Relaxed crystal structures

RbCoBr3 (P63/mmc), relaxed in r2SCAN+rVV10:
{"group": "P6_3/mmc", "cell": {"a": 7.309, "c": 6.177}, "sites": [["Rb", "2c", "1/3", "2/3", 0.25], ["Co", "2a", 0, 0, 0], ["Br", "6h", 0.8368, 0.6736, 0.25]]}

NaVBr3 (Cmcm), relaxed in r2SCAN+rVV10:
{"group": "Cmcm", "cell": {"a": 7.292, "b": 12.768, "c": 6.123}, "sites": [["Na", "4c", 0, 0.2702, 0.25], ["V", "4a", 0, 0, 0], ["Br", "4c", 0, 0.8325, 0.25], ["Br", "8g", 0.2489, 0.0849, 0.25]]}

CsZrBr3 (P-6m2), relaxed in r2SCAN+rVV10:
{"group": "P-6m2", "cell": {"a": 7.903, "c": 6.003}, "sites": [["Cs", "1a", 0, 0, 0], ["Cs", "1d", "1/3", "2/3", 0.5], ["Zr", "2i", "2/3", "1/3", 0.2299], ["Br", "3j", 0.491, 0.509, 0], ["Br", "3k", 0.8353, 0.1647, 0.5]]}

CsMoBr3 (P-6m2), relaxed in r2SCAN+rVV10:
{"group": "P-6m2", "cell": {"a": 7.747, "c": 5.863}, "sites": [["Cs", "1a", 0, 0, 0], ["Cs", "1d", "1/3", "2/3", 0.5], ["Mo", "2i", "2/3", "1/3", 0.204], ["Br", "3j", 0.4912, 0.5088, 0], ["Br", "3k", 0.823, 0.177, 0.5]]}
